Relaxed crystal structures

NdTe2Se (Cmcm), relaxed in optB86b-vdW:
{"group": "Cmcm", "cell": {"a": 4.285, "b": 25.255, "c": 4.286}, "sites": [["Nd", "4c", 0, 0.1775, 0.25], ["Se", "4c", 0, 0.2957, 0.25], ["Te", "4c", 0, 0.5731, 0.25], ["Te", "4c", 0, 0.9269, 0.25]]}

LaTe2S (Cmcm), relaxed in optB86b-vdW:
{"group": "Cmcm", "cell": {"a": 4.268, "b": 25.003, "c": 4.268}, "sites": [["La", "4c", 0, 0.1817, 0.25], ["S", "4c", 0, 0.2962, 0.25], ["Te", "4c", 0, 0.5737, 0.25], ["Te", "4c", 0, 0.9263, 0.25]]}

AcTe2S (Cmcm), relaxed in optB86b-vdW:
{"group": "Cmcm", "cell": {"a": 4.326, "b": 25.69, "c": 4.327}, "sites": [["Ac", "4c", 0, 0.18, 0.25], ["S", "4c", 0, 0.2965, 0.25], ["Te", "4c", 0, 0.5716, 0.25], ["Te", "4c", 0, 0.9285, 0.25]]}

ThNTe2 (Cmcm), relaxed in optB86b-vdW:
{"group": "Cmcm", "cell": {"a": 4.326, "b": 22.441, "c": 4.306}, "sites": [["Th", "4c", 0, 0.2028, 0.25], ["N", "4c", 0, 0.75, 0.25], ["Te", "4c", 0, 0.581, 0.25], ["Te", "4c", 0, 0.9192, 0.25]]}

Th2N2Te (I4/mmm), relaxed in optB86b-vdW:
{"group": "I4/mmm", "cell": {"a": 4.093, "c": 12.983}, "sites": [["Th", "4e", 0, 0, 0.338], ["N", "4d", 0, 0.5, 0.25], ["Te", "2a", 0, 0, 0]]}

KTe3 (Cmcm), relaxed in optB86b-vdW:
{"group": "Cmcm", "cell": {"a": 4.479, "b": 30.094, "c": 4.324}, "sites": [["K", "4c", 0, 0.1562, 0.25], ["Te", "4c", 0, 0.749, 0.25], ["Te", "4c", 0, 0.5654, 0.25], ["Te", "4c", 0, 0.9411, 0.25]]}

BaTe2S (Cmcm), relaxed in optB86b-vdW:
{"group": "Cmcm", "cell": {"a": 4.313, "b": 27.663, "c": 4.323}, "sites": [["Ba", "4c", 0, 0.1877, 0.25], ["S", "4c", 0, 0.2997, 0.25], ["Te", "4c", 0, 0.5579, 0.25], ["Te", "4c", 0, 0.9235, 0.25]]}
